Relaxed structures from a DFT study of an O vacancy near the interface of amorphous SiO2 on amorphous InGaZnO4

They can include metastable forms and reference structures, such as a clean host or a free molecule. Learned potentials proposed many of the starting structures, and made any amorphous part.

A periodic cell (Ga20In20O149Si35Zn20), relaxed in r2SCAN:
244
Lattice="11 0 0 0 11 0 0 0 26.3236" pbc="T T T"
O 4.532 2.442 0.154
Si 9.638 10.409 0.202
O 6.978 1.798 0.255
O 6.16 4.416 0.275
Zn 8.985 2.249 0.467
O 1.453 7.503 0.453
O 8.014 10.333 0.525
Ga 6.285 0.152 0.735
O 10.252 0.849 0.664
Zn 0.106 5.965 0.714
O 2.044 2.598 0.842
O 2.1 10.403 0.779
In 4.936 6.002 0.876
O 10.254 9.162 1.012
In 8.193 8.121 1.115
O 9.285 6.37 1.265
In 7.83 4.983 1.544
O 6.569 6.854 1.736
In 1.161 0.924 1.776
Ga 0.946 8.681 1.897
O 8.882 3.243 2.245
Zn 2.409 3.925 2.322
O 0.698 4.809 2.307
O 5.981 10.636 2.444
O 3.969 5.268 2.534
Zn 4.463 9.424 2.65
O 2.717 8.512 2.774
O 5.827 2.539 3.052
Ga 10.494 3.615 3.057
O 0.647 10.299 3.098
O 0.176 7.533 3.171
O 8.159 8.667 3.156
O 3.418 0.042 3.343
O 0.423 2.075 3.363
Zn 7.656 2.529 3.624
O 6.857 4.964 3.564
Ga 5.053 4.117 3.662
O 3.244 3.01 3.764
Zn 3.512 6.997 3.762
Zn 6.763 7.175 3.788
Zn 7.465 10.293 3.77
In 5.046 0.978 4.112
Zn 0.598 5.901 4.095
Ga 2.175 9.955 4.12
O 8.523 0.874 4.195
O 5.077 8.121 4.167
In 9.718 8.1 4.508
O 10.148 4.493 4.643
In 10.591 0.586 4.679
O 2.342 6.053 4.939
Ga 2.545 2.169 5.225
O 8.144 6.943 5.202
O 6.272 10.726 5.307
O 1.678 0.546 5.431
O 4.791 4.596 5.45
In 8.055 4.956 5.5
O 7.207 3.017 5.595
O 2.466 8.966 5.621
O 10.218 9.762 5.587
O 4.258 1.789 5.956
O 0.024 6.961 6.041
Zn 5.224 9.08 5.957
O 10.062 1.8 6.335
Ga 3.157 4.93 6.286
In 7.913 1.12 6.379
O 1.825 3.498 6.389
Zn 10.759 3.617 6.383
Ga 1.783 7.455 6.438
Ga 5.58 3.406 6.721
O 6.217 7.903 7.156
O 9.357 4.813 7.271
In 2.062 10.38 7.253
O 2.945 6.359 7.401
Zn 10.054 9.696 7.499
O 4.263 10.033 7.515
O 6.14 1.741 7.63
O 6.628 4.835 7.57
Ga 10.125 6.519 7.611
Ga 4.529 0.848 7.7
O 8.188 10.503 7.665
O 4.009 3.845 7.883
Ga 7.528 8.809 7.986
O 1.496 8.507 8.13
O 2.762 1.171 8.232
O 9.213 8.004 8.162
Zn 10.338 1.524 8.351
Ga 2.358 2.955 8.387
Zn 5.738 6.532 8.42
O 0.312 10.867 8.364
O 8.504 2.198 8.484
Ga 7.961 3.994 8.605
O 0.514 3.118 8.778
O 0.42 5.98 8.817
Ga 6.858 1.429 9.407
In 2.312 6.9 9.374
O 4.35 7.571 9.514
O 5.069 0.629 9.695
Ga 10.783 4.516 9.747
O 6.904 9.042 9.724
Zn 4.811 4.026 9.822
In 4.808 9.534 9.764
O 6.613 3.277 9.901
O 8.958 4.861 9.933
Zn 0.923 9.598 9.94
O 3.107 2.985 10.198
O 6.332 6.095 10.399
O 3.524 5.489 10.569
O 2.855 10.076 10.72
O 10.366 10.388 10.819
O 7.704 0.728 10.891
In 3.158 1.082 10.939
In 8.421 9.696 10.941
O 1.403 7.971 11.04
Ga 7.969 5.851 11.209
Ga 4.81 6.692 11.298
O 9.823 2.559 11.422
O 0.577 4.93 11.358
Zn 2.4 4.206 11.524
O 9.033 7.278 11.652
Ga 10.636 0.934 11.821
In 7.78 2.692 11.791
O 1.329 1.622 11.973
O 4.81 8.488 12.02
O 5.754 2.536 12.335
In 0.187 6.888 12.325
O 7.66 4.656 12.585
Zn 10.614 3.84 12.676
In 2.744 8.932 12.7
O 7.665 9.483 12.866
O 3.655 1.106 13.021
O 4.643 5.714 13.04
O 2.257 6.87 13.344
O 9.982 0.071 13.378
Si 5.16 1.533 13.499
O 2.526 4.171 13.456
Zn 8.583 7.876 13.536
Ga 5.827 9.189 13.492
O 5.991 0.136 13.586
O 10.474 8.398 13.649
Zn 7.963 0.243 13.717
O 10.31 5.51 13.673
O 1.428 10.168 13.747
In 6.012 4.21 13.9
Si 3.19 5.633 13.854
In 1.98 2.033 13.997
O 8.285 2.127 14.037
Si 10.884 9.894 14.109
O 10.93 2.672 14.169
O 6.695 7.71 14.338
O 4.17 9.232 14.498
O 5.159 2.505 14.765
Si 9.539 2.553 15.008
Si 9.839 5.476 15.219
O 3.53 5.696 15.433
O 8.722 6.665 15.407
O 6.447 5.286 15.533
O 9.195 4.039 15.577
Si 7.066 6.731 15.59
O 10.379 10.015 15.661
O 2.205 2.106 15.977
Si 4.162 9.762 16.047
O 9.806 1.539 16.236
O 0.113 5.758 16.156
O 5.468 10.701 16.224
O 2.865 10.615 16.45
O 7.959 10.806 16.543
Si 9.573 10.995 16.659
Si 3.709 5.145 16.948
O 4.548 3.791 16.991
O 6.708 7.449 16.988
Si 2.595 1.079 17.127
O 4.307 8.561 17.113
Si 6.558 0.257 17.262
O 6.406 1.857 17.495
O 2.221 4.911 17.542
Si 0.721 5.484 17.616
Si 5.332 7.545 17.839
O 4.523 6.16 17.917
O 3.878 1.531 18.039
Si 5.057 2.644 17.979
O 1.404 0.901 18.197
O 10.073 10.68 18.156
O 10.789 4.45 18.434
O 0.749 6.921 18.361
O 6.404 10.559 18.708
Si 0.061 0.642 19.011
O 10.212 1.993 19.21
O 5.811 8.062 19.301
O 5.372 3.362 19.42
Si 10.557 3.473 19.697
Si 1.192 7.291 19.854
O 2.722 7.841 19.884
Si 5.888 9.584 19.873
O 3.208 4.515 20.401
O 4.371 9.883 20.383
O 0.425 0.033 20.452
O 0.224 8.431 20.451
O 0.878 3.385 20.632
O 9.338 3.988 20.599
Si 4.747 4.141 20.685
O 1.068 5.989 20.806
Si 3.415 8.758 21.037
O 5.478 5.547 21.125
Si 1.793 4.592 21.157
O 6.839 9.751 21.161
Si 0.67 9.716 21.33
O 2.215 9.533 21.795
O 4.786 3.178 21.991
Si 8.726 4.343 22.025
O 8.486 5.959 21.979
O 4.233 7.765 22.039
O 7.345 3.535 22.193
O 6.257 1.113 22.291
Si 5.112 6.461 22.414
Si 6.797 10.614 22.551
Si 6.121 2.642 22.726
O 10.8 9.794 22.661
O 1.96 4.514 22.753
O 8.362 10.835 22.96
O 6.446 6.987 23.225
O 9.639 4.023 23.329
Si 8.09 6.83 23.267
O 8.731 8.298 23.347
O 4.314 5.545 23.499
Si 9.433 9.757 23.465
O 5.924 9.925 23.686
Si 2.81 5.109 23.966
O 6 2.864 24.333
O 2.184 6.508 24.507
O 8.551 6.041 24.596
Si 9.538 4.715 24.824
O 2.711 9.198 24.973
O 9.854 10.146 24.964
O 2.944 3.893 25.054
O 2.834 1.018 25.163
In 6.115 8.58 25.202
O 10.976 5.023 25.406
Si 2.546 7.674 25.573
Si 3.124 10.533 25.848
Si 3.028 2.486 25.875
Si 5.979 2.933 25.934
O 8.649 3.829 25.866
O 4.099 7.401 26.05
O 4.726 10.407 26.281

A periodic cell (Ga20In20O149Si35Zn20, charge +2), relaxed in r2SCAN:
244
Lattice="11 0 0 0 11 0 0 0 26.3236" pbc="T T T"
O 4.377 7.419 0.048
Si 9.445 10.26 0.036
O 6.157 4.471 0.236
In 8.006 5.408 0.153
O 7.8 10.104 0.212
O 9.987 0.787 0.334
O 6.953 1.845 0.317
O 4.473 2.469 0.322
Zn 0.442 5.893 0.36
Zn 8.878 2.347 0.476
O 1.601 7.535 0.527
O 1.908 2.616 0.636
Ga 6.326 0.169 0.769
O 9.627 6.333 0.829
O 2.121 10.461 0.769
O 6.956 7.338 0.994
O 10.223 9.325 1.116
In 5.3 6.097 1.442
In 0.872 0.962 1.495
O 8.743 3.633 1.946
In 8.923 7.872 1.894
Ga 0.991 8.797 1.935
O 0.683 4.964 2.149
Zn 2.292 3.907 2.203
O 3.677 5.418 2.506
O 6.05 10.764 2.495
Ga 10.344 3.857 2.829
Zn 4.502 9.55 2.799
O 2.637 8.669 2.872
O 0.188 2.227 2.998
O 5.738 2.812 3.069
O 0.622 10.483 3.052
O 6.259 5.575 3.248
O 10.832 7.712 3.153
Zn 7.613 2.865 3.382
O 3.559 0.116 3.493
O 8.06 8.72 3.504
O 3.132 3.162 3.729
Ga 4.808 4.304 3.691
Zn 3.389 7.089 3.755
Zn 7.588 10.523 3.755
O 8.503 1.2 3.97
Zn 0.548 6.059 3.967
Ga 2.134 10.22 4.137
In 5.155 1.175 4.157
Zn 6.654 7.267 4.204
O 4.98 8.232 4.228
O 10.154 4.643 4.511
In 10.545 0.856 4.552
In 9.686 8.297 4.919
O 2.202 6.229 4.978
Ga 2.577 2.337 5.248
O 8.165 6.906 5.318
O 6.415 10.918 5.317
O 1.591 0.791 5.354
O 7.168 3.225 5.44
O 4.717 4.77 5.499
O 1.932 9.182 5.603
O 9.759 10.198 5.651
In 8.181 4.974 5.751
O 4.281 2.003 5.938
Zn 5.292 9.265 5.952
O 10.03 2.053 6.221
O 10.963 7.147 6.161
In 7.926 1.301 6.29
Zn 10.861 3.83 6.274
Ga 3.093 5.1 6.33
O 1.84 3.65 6.398
Ga 1.728 7.628 6.516
Ga 5.528 3.532 6.732
O 4.113 10.229 7.106
O 6.228 8.043 7.18
O 9.549 4.936 7.343
In 2.003 10.568 7.25
O 2.897 6.529 7.425
O 6.167 1.894 7.553
O 6.703 4.893 7.608
Zn 9.893 10.059 7.619
Ga 4.602 0.886 7.689
Ga 10.115 6.699 7.756
O 7.924 10.766 7.915
O 4.026 4.023 7.958
O 9.196 8.256 8.085
Ga 7.461 8.957 8.125
O 0.284 0.101 8.328
O 2.841 1.288 8.259
Zn 10.44 1.809 8.259
O 1.553 8.685 8.255
O 8.572 2.278 8.412
Ga 2.464 3.068 8.491
Zn 5.768 6.619 8.461
O 0.631 3.284 8.839
Ga 7.887 3.968 8.759
O 0.392 6.212 8.973
Ga 7.078 1.183 9.241
In 2.364 7.013 9.443
O 5.24 0.468 9.5
O 4.415 7.615 9.552
Ga 10.789 4.652 9.753
O 6.649 3.121 9.922
Zn 4.913 4.019 9.935
O 8.948 4.933 9.941
O 6.971 8.882 9.896
Zn 0.968 9.587 9.987
In 4.931 9.511 10.111
O 3.216 2.999 10.294
O 6.271 5.939 10.451
O 3.452 5.538 10.61
O 2.929 10.085 10.793
O 10.401 10.329 10.805
O 7.753 0.586 10.872
In 3.08 1.094 10.982
In 8.497 9.56 11.127
O 1.45 7.995 11.165
Ga 7.937 5.801 11.296
O 9.742 2.509 11.412
O 0.539 4.92 11.41
Ga 4.788 6.618 11.381
Zn 2.37 4.219 11.563
O 8.982 7.259 11.729
Ga 10.576 0.9 11.803
In 7.696 2.524 11.796
O 1.263 1.625 11.951
O 4.833 8.425 12.089
O 5.683 2.447 12.352
In 0.225 6.849 12.411
O 7.647 4.533 12.597
Zn 10.488 3.807 12.655
In 2.732 8.896 12.798
O 7.671 9.421 13.037
O 3.583 1.05 13.054
O 4.627 5.626 13.089
O 9.943 0.016 13.367
O 2.257 6.81 13.435
Si 5.092 1.456 13.53
O 2.491 4.112 13.492
O 5.922 0.055 13.607
Ga 5.822 9.106 13.605
O 10.236 5.479 13.685
Zn 8.595 7.797 13.665
O 10.488 8.371 13.698
O 1.415 10.191 13.75
Zn 7.908 0.164 13.908
In 6.019 4.107 13.943
Si 3.178 5.551 13.92
In 1.897 1.99 13.998
O 8.215 2.056 14.076
Si 10.883 9.885 14.123
O 10.854 2.642 14.157
O 6.642 7.582 14.383
O 4.123 9.109 14.538
O 5.123 2.424 14.798
Si 9.479 2.511 15.019
Si 9.8 5.408 15.239
O 3.53 5.576 15.497
O 8.698 6.611 15.466
O 9.123 3.99 15.589
O 6.444 5.167 15.588
Si 7.03 6.625 15.644
O 10.446 10.025 15.693
O 2.151 1.974 15.972
O 0.104 5.626 16.147
Si 4.099 9.606 16.099
O 9.761 1.523 16.265
O 5.457 10.477 16.259
O 7.969 10.699 16.414
O 2.796 10.459 16.476
Si 9.572 10.969 16.661
Si 3.688 5.017 17.012
O 6.668 7.345 17.037
Si 2.531 0.941 17.116
O 4.511 3.655 17.067
O 4.238 8.393 17.144
Si 6.585 0.088 17.218
O 6.394 1.683 17.389
O 2.187 4.81 17.598
Si 0.703 5.43 17.619
Si 5.043 2.423 17.927
Si 5.291 7.418 17.886
O 3.86 1.324 17.981
O 4.508 6.021 17.989
O 1.339 0.852 18.204
O 9.974 10.707 18.197
O 0.751 6.916 18.262
O 10.734 4.478 18.514
O 6.572 10.423 18.695
Si 0.01 0.625 19.052
O 10.199 2 19.334
O 5.798 7.976 19.331
O 5.412 2.959 19.426
Si 1.306 7.297 19.711
O 2.778 7.969 19.651
Si 10.47 3.512 19.766
Si 5.962 9.507 19.866
O 4.455 9.904 20.334
O 3.128 3.888 20.364
O 0.304 8.335 20.438
O 0.401 10.957 20.465
Si 4.702 3.724 20.637
O 9.176 4.055 20.637
O 1.417 5.963 20.605
O 0.669 3.496 20.845
O 5.269 5.227 20.868
Si 3.491 8.735 20.892
Si 1.867 4.518 21.128
O 6.838 9.644 21.214
Si 0.751 9.634 21.3
O 2.312 9.47 21.723
O 4.297 7.622 21.789
O 4.887 2.87 22.014
Si 5.197 6.304 22.063
Si 8.833 3.783 22.161
O 7.458 3.025 22.346
O 6.765 6.67 22.303
O 2.15 4.701 22.706
O 10.948 9.678 22.683
Si 6.863 10.257 22.717
O 6.171 0.725 22.829
Si 6.1 2.323 22.905
O 8.447 10.506 22.999
O 10.024 3.195 23.124
O 9.041 7.896 23.067
O 8.858 5.237 23.155
Si 7.988 6.717 23.32
O 4.579 5.554 23.393
Si 9.558 9.414 23.39
O 6.242 9.243 23.799
Si 3.103 5.093 23.927
Si 9.932 4.277 24.337
O 5.915 2.824 24.439
O 2.561 6.38 24.768
O 7.46 6.701 24.837
O 3.129 3.761 24.877
O 0.13 5.036 24.973
O 9.85 9.605 24.963
O 3.008 0.952 25.146
O 2.926 9.106 25.07
O 8.832 3.762 25.413
In 6.229 8.398 25.613
Si 3.063 2.451 25.823
Si 2.842 7.623 25.765
Si 3.227 10.493 25.889
Si 5.888 2.951 26.039
O 4.843 10.327 26.32

A periodic cell (Ga20In20O149Si35Zn20), relaxed in r2SCAN:
244
Lattice="11 0 0 0 11 0 0 0 26.3236" pbc="T T T"
O 4.831 10.183 0.138
Si 9.568 10.178 0.129
O 6.526 4.411 0.172
O 6.981 1.701 0.301
O 4.591 2.604 0.286
O 7.942 10.023 0.378
O 1.553 7.4 0.547
O 10.125 0.636 0.579
Zn 8.945 2.168 0.551
Zn 0.233 5.869 0.586
Ga 6.408 0.029 0.793
O 2.091 2.548 0.758
O 2.094 10.358 0.775
O 9.318 6.148 1.064
O 6.537 7.725 1.101
O 10.261 9.066 1.09
In 5.571 5.908 1.365
In 1.01 0.918 1.605
In 8.553 7.907 1.636
Ga 0.992 8.66 1.954
O 8.906 3.274 2.124
Zn 2.45 3.898 2.201
O 0.743 4.83 2.229
O 3.873 5.341 2.47
O 6.1 10.739 2.544
Zn 4.574 9.456 2.724
O 2.711 8.569 2.828
Ga 10.462 3.677 2.938
O 5.828 2.743 3.122
O 0.663 10.341 3.094
O 0.403 2.11 3.22
O 0.011 7.545 3.166
O 6.404 5.525 3.317
O 3.551 0.053 3.39
Zn 7.691 2.654 3.455
O 8.129 8.639 3.491
Ga 4.939 4.266 3.709
Zn 3.506 7.002 3.684
O 3.225 3.126 3.78
Zn 7.529 10.379 3.873
Zn 0.657 5.922 3.99
In 5.122 1.103 4.122
Ga 2.212 10.065 4.11
O 8.534 1.002 4.189
Zn 6.705 7.249 4.265
O 5.029 8.203 4.257
In 10.618 0.7 4.636
O 10.228 4.527 4.599
In 9.796 8.15 4.753
O 2.324 6.156 4.958
Ga 2.588 2.257 5.24
O 1.69 0.656 5.411
O 8.233 6.897 5.41
O 6.305 10.839 5.372
O 7.222 3.159 5.52
O 4.788 4.709 5.515
In 8.253 4.926 5.604
O 2.386 9.088 5.646
O 10.139 9.938 5.661
O 4.289 1.887 5.968
Zn 5.188 9.219 6.003
O 0.048 7.053 6.141
O 10.093 1.909 6.319
Ga 3.148 5.03 6.312
In 7.943 1.232 6.355
O 1.875 3.578 6.423
Zn 10.864 3.701 6.376
Ga 1.808 7.555 6.47
Ga 5.607 3.521 6.752
O 6.228 7.985 7.142
In 2.053 10.492 7.267
O 9.487 4.864 7.354
O 2.932 6.441 7.434
O 4.251 10.122 7.514
O 6.184 1.854 7.608
O 6.694 4.899 7.622
Zn 10.003 9.886 7.589
Ga 4.573 0.934 7.706
Ga 10.135 6.627 7.703
O 8.106 10.647 7.764
O 4.054 3.945 7.945
Ga 7.51 8.907 8.013
O 2.801 1.262 8.247
O 9.216 8.138 8.177
O 1.539 8.615 8.194
Zn 10.397 1.666 8.344
Ga 2.423 3.046 8.44
Zn 5.776 6.602 8.44
O 0.331 10.994 8.4
O 8.552 2.266 8.479
Ga 7.97 4.03 8.691
O 0.581 3.223 8.817
O 0.416 6.121 8.923
Ga 6.946 1.404 9.368
In 2.336 6.981 9.417
O 4.384 7.61 9.523
O 5.126 0.663 9.651
Ga 10.8 4.603 9.766
O 6.893 9.025 9.759
In 4.812 9.581 9.773
O 6.653 3.261 9.935
Zn 4.869 4.072 9.881
O 8.971 4.929 9.976
Zn 0.94 9.634 9.956
O 3.161 3.032 10.254
O 6.303 6.064 10.441
O 3.499 5.55 10.603
O 2.878 10.111 10.715
O 10.357 10.36 10.828
O 7.728 0.703 10.889
In 3.15 1.115 10.938
In 8.416 9.651 10.999
O 1.416 8.017 11.109
Ga 7.948 5.86 11.27
Ga 4.798 6.716 11.339
O 9.79 2.561 11.426
O 0.573 4.955 11.399
Zn 2.403 4.25 11.555
O 8.991 7.314 11.692
Ga 10.594 0.927 11.806
In 7.747 2.657 11.822
O 1.294 1.618 11.949
O 4.791 8.496 12.052
O 5.72 2.513 12.352
In 0.184 6.906 12.368
O 7.625 4.639 12.613
Zn 10.581 3.844 12.67
In 2.724 8.943 12.727
O 7.63 9.48 12.921
O 3.62 1.091 13.022
O 4.604 5.712 13.084
O 9.948 0.071 13.381
O 2.223 6.867 13.401
Si 5.116 1.523 13.521
O 2.491 4.163 13.484
Ga 5.786 9.184 13.542
O 5.943 0.126 13.647
Zn 8.558 7.883 13.598
O 10.232 5.522 13.659
O 10.456 8.41 13.691
O 1.404 10.202 13.746
Zn 7.923 0.221 13.788
In 5.972 4.201 13.919
Si 3.15 5.622 13.902
In 1.925 2.008 13.975
O 8.234 2.114 14.033
Si 10.867 9.915 14.122
O 10.88 2.681 14.172
O 6.645 7.703 14.382
O 4.099 9.206 14.514
O 5.102 2.505 14.779
Si 9.483 2.559 14.999
Si 9.78 5.467 15.209
O 8.677 6.665 15.435
O 3.477 5.657 15.486
O 9.115 4.04 15.558
O 6.405 5.266 15.562
Si 7.015 6.714 15.626
O 10.399 10.054 15.684
O 2.167 2.031 15.948
O 0.08 5.697 16.122
Si 4.071 9.679 16.082
O 9.727 1.559 16.239
O 5.412 10.56 16.28
O 2.772 10.527 16.502
O 7.923 10.748 16.453
Si 9.527 0.008 16.647
O 4.453 3.729 17.036
Si 3.64 5.099 17.002
O 6.655 7.414 17.033
Si 2.509 1.02 17.124
O 4.214 8.443 17.101
Si 6.541 0.162 17.242
O 6.351 1.761 17.386
O 2.141 4.912 17.602
Si 0.632 5.479 17.614
Si 5.01 2.524 17.925
Si 5.267 7.49 17.871
O 3.822 1.425 18.008
O 4.484 6.09 17.974
O 1.284 0.963 18.177
O 9.953 10.749 18.172
O 0.616 6.95 18.292
O 10.659 4.493 18.447
O 6.498 10.514 18.729
Si 10.952 0.711 19.021
O 10.097 2.056 19.296
O 5.744 8.058 19.319
O 5.423 3.119 19.385
O 2.627 8.078 19.604
Si 10.416 3.564 19.747
Si 1.187 7.342 19.734
Si 5.888 9.579 19.892
O 4.364 9.955 20.322
O 0.341 0.021 20.415
O 3.197 4.064 20.378
O 0.184 8.376 20.469
Si 4.774 3.893 20.63
O 1.365 6.012 20.629
O 0.746 3.472 20.655
O 9.228 4.173 20.67
O 5.346 5.398 20.862
Si 3.349 8.82 20.857
Si 1.844 4.545 21.094
O 6.752 9.699 21.246
Si 0.629 9.709 21.285
O 2.192 9.569 21.7
O 4.056 7.662 21.753
O 5.025 3.054 21.989
Si 5.057 6.434 22.069
Si 8.884 3.992 22.245
O 7.643 2.963 22.35
O 6.481 7.078 22.438
O 10.808 9.818 22.641
O 6.08 0.819 22.705
O 2.046 4.603 22.689
Si 6.749 10.351 22.746
Si 6.219 2.409 22.857
O 8.448 5.415 22.922
O 10.185 3.509 23.056
O 8.915 8.034 23.061
O 8.318 10.6 23.098
O 4.435 5.592 23.338
Si 7.831 6.862 23.268
Si 9.461 9.522 23.424
Si 2.999 5.038 23.899
O 6.048 9.46 23.879
O 6.008 2.839 24.407
Si 10.534 3.456 24.687
O 2.341 6.305 24.683
O 3.105 3.71 24.849
O 7.416 6.829 24.857
O 9.887 9.696 24.966
O 2.959 8.986 25.136
O 3.133 0.888 25.245
O 10.643 5.038 25.25
O 8.938 3.211 25.283
In 5.896 8.302 25.512
In 8.469 5.201 25.787
Si 2.756 7.454 25.752
Si 3.156 2.429 25.852
Si 6.059 2.921 26.007
Si 3.238 10.396 25.952
O 4.28 7.073 26.242

A periodic cell (Ga20In20O149Si35Zn20, charge +2), relaxed in HSE06:
244
Lattice="11 0 0 0 11 0 0 0 26.3236" pbc="T T T"
O 4.495 2.371 0.092
O 6.144 4.361 0.114
Si 9.616 10.288 0.083
O 6.932 1.716 0.214
O 6.562 7.574 0.339
O 7.98 10.127 0.327
Zn 8.912 2.126 0.429
O 1.431 7.456 0.483
Ga 6.315 0.021 0.63
O 10.169 0.739 0.562
Zn 0.13 5.902 0.62
O 2.077 10.349 0.749
O 2.001 2.488 0.755
In 5.202 6.053 1.034
O 10.242 9.127 1.013
In 7.954 4.854 1.11
O 9.311 6.311 1.181
In 8.358 8.08 1.273
In 1.041 0.863 1.671
Ga 0.956 8.643 1.941
Zn 2.308 3.893 2.133
O 8.83 3.258 2.189
O 0.625 4.789 2.26
O 3.833 5.279 2.417
O 6.041 10.663 2.383
O 6.604 5.687 2.563
Zn 4.505 9.44 2.686
O 2.716 8.533 2.77
Ga 10.441 3.608 3.045
O 5.797 2.704 3.096
O 0.663 10.288 3.072
O 0.299 2.02 3.222
O 0.117 7.513 3.18
O 8.107 8.612 3.234
O 3.506 0.03 3.359
Zn 7.648 2.56 3.583
Ga 4.679 4.06 3.603
O 3.075 3.033 3.696
Zn 3.466 7.008 3.73
Zn 7.505 10.318 3.762
Zn 6.753 7.167 3.886
In 5.123 0.999 4.065
Zn 0.619 5.872 4.067
O 5.08 8.101 4.126
Ga 2.196 10.011 4.107
O 8.514 0.921 4.178
In 9.736 8.064 4.592
In 10.598 0.61 4.657
O 10.207 4.454 4.664
O 2.343 6.066 4.943
O 8.185 6.769 5.092
Ga 2.588 2.171 5.246
O 6.291 10.736 5.259
O 1.684 0.572 5.379
O 4.821 4.653 5.355
O 7.268 3.132 5.487
O 10.099 9.812 5.541
O 2.423 9.002 5.601
In 8.252 4.921 5.766
O 4.335 1.863 5.854
Zn 5.272 9.103 5.965
O 0.041 7.011 6.079
O 10.09 1.825 6.31
Ga 3.206 4.977 6.298
In 7.967 1.183 6.361
O 1.907 3.526 6.377
Zn 10.882 3.614 6.443
Ga 1.81 7.49 6.45
Ga 5.626 3.458 6.661
O 6.325 7.923 7.128
In 2.111 10.396 7.251
O 9.547 4.852 7.383
O 2.974 6.402 7.396
O 4.294 10.059 7.441
O 6.195 1.798 7.544
O 6.755 4.827 7.539
Zn 10.065 9.783 7.477
Ga 4.607 0.856 7.655
Ga 10.236 6.6 7.708
O 8.187 10.573 7.655
O 4.081 3.894 7.834
Ga 7.57 8.88 8.015
O 2.832 1.221 8.072
O 9.257 8.072 8.131
O 1.551 8.536 8.145
O 0.362 10.898 8.333
Zn 10.386 1.554 8.368
Ga 2.435 2.97 8.377
O 8.544 2.22 8.453
Zn 5.845 6.624 8.475
O 0.582 3.161 8.739
Ga 7.977 3.98 8.708
O 0.504 6.042 8.896
Ga 6.906 1.421 9.368
In 2.395 6.95 9.395
O 4.416 7.612 9.529
O 5.129 0.632 9.596
Ga 10.843 4.539 9.745
O 6.953 9.065 9.745
Zn 4.854 4.023 9.826
In 4.862 9.564 9.841
O 6.638 3.256 9.896
O 9.016 4.86 9.962
Zn 0.969 9.601 9.972
O 3.158 2.958 10.172
O 6.393 6.103 10.399
O 3.591 5.493 10.544
O 2.927 10.112 10.722
O 7.735 0.718 10.843
O 10.4 10.402 10.806
In 3.194 1.1 11.023
In 8.458 9.719 10.997
O 1.476 7.977 11.079
Ga 8.02 5.829 11.25
Ga 4.867 6.682 11.32
O 9.852 2.513 11.438
O 0.627 4.905 11.364
Zn 2.456 4.219 11.509
O 9.077 7.256 11.675
In 7.819 2.609 11.845
Ga 10.687 0.91 11.87
O 1.375 1.616 12.011
O 4.845 8.475 12.051
O 5.79 2.459 12.317
In 0.238 6.867 12.342
O 7.663 4.594 12.563
Zn 10.651 3.807 12.673
In 2.791 8.891 12.762
O 7.702 9.47 12.896
O 4.691 5.686 13.029
O 3.696 1.098 13.068
O 10.027 0.017 13.393
O 2.592 4.139 13.44
O 2.311 6.829 13.352
Si 5.215 1.503 13.52
Ga 5.865 9.16 13.546
O 6.027 0.101 13.645
O 10.308 5.482 13.645
Zn 8.634 7.859 13.563
O 10.529 8.361 13.667
O 1.471 10.124 13.761
Zn 8.002 0.181 13.861
In 6.06 4.196 13.911
Si 3.246 5.596 13.858
In 2.028 2.046 14.041
O 8.343 2.079 14.04
Si 10.933 9.853 14.135
O 10.974 2.643 14.174
O 6.757 7.698 14.377
O 4.207 9.2 14.54
O 5.242 2.501 14.758
Si 9.587 2.52 15.016
Si 9.879 5.439 15.204
O 3.6 5.63 15.427
O 8.777 6.631 15.43
O 6.503 5.266 15.528
O 9.234 4.005 15.568
Si 7.125 6.702 15.619
O 10.413 9.979 15.678
O 2.235 2.021 16.009
O 0.192 5.694 16.087
Si 4.191 9.701 16.102
O 9.843 1.499 16.234
O 5.501 10.626 16.3
O 2.896 10.545 16.524
O 7.992 10.775 16.543
Si 9.61 10.961 16.675
Si 3.766 5.065 16.939
O 4.607 3.715 16.985
O 6.752 7.395 17.022
O 4.337 8.475 17.132
Si 2.615 1.016 17.178
Si 6.604 0.184 17.32
O 2.271 4.81 17.501
O 6.433 1.776 17.565
Si 0.788 5.423 17.55
O 4.564 6.078 17.919
Si 5.365 7.464 17.854
Si 5.083 2.582 18.002
O 3.896 1.484 18.079
O 10.091 10.658 18.174
O 1.424 0.862 18.253
O 0.87 6.869 18.264
O 10.81 4.434 18.368
O 6.503 10.466 18.766
Si 0.058 0.633 19.036
O 10.195 1.984 19.19
O 5.828 7.976 19.324
O 5.376 3.334 19.429
Si 10.529 3.479 19.632
Si 1.26 7.257 19.76
O 2.797 7.77 19.876
Si 5.931 9.487 19.898
O 0.294 8.437 20.263
O 3.198 4.46 20.439
O 4.419 9.823 20.404
O 0.37 0.036 20.501
O 9.3 4.051 20.496
O 0.829 3.384 20.59
Si 4.733 4.074 20.695
O 1.075 5.986 20.741
Si 3.431 8.713 21.026
Si 1.751 4.574 21.12
O 5.462 5.478 21.179
O 6.837 9.583 21.233
Si 0.669 9.655 21.251
O 2.21 9.493 21.744
Si 8.666 4.282 21.933
O 4.795 3.071 21.97
O 8.279 5.872 21.997
O 7.374 3.344 22.115
O 4.229 7.74 22.092
O 6.232 0.955 22.304
Si 5.041 6.385 22.438
O 10.766 9.531 22.56
Si 6.84 10.493 22.579
Si 6.126 2.504 22.67
O 1.845 4.497 22.722
O 8.405 10.733 22.953
O 9.645 3.99 23.201
Si 7.993 6.731 23.314
O 6.327 6.912 23.391
O 8.636 8.192 23.4
Si 9.441 9.601 23.412
O 4.208 5.475 23.484
O 6.053 9.848 23.818
Si 2.714 5.017 23.942
O 6.012 2.737 24.273
O 2.105 6.403 24.545
O 8.533 5.917 24.595
Si 9.572 4.617 24.701
O 9.96 9.978 24.89
O 2.862 3.752 24.959
O 2.766 9.061 24.98
O 2.854 0.892 25.114
In 5.566 8.405 25.061
O 10.977 4.927 25.337
Si 2.51 7.545 25.598
O 8.709 3.684 25.741
Si 2.998 2.381 25.797
Si 3.102 10.434 25.834
Si 5.934 2.855 25.858
O 4.06 7.198 26.041
O 4.723 10.227 26.244
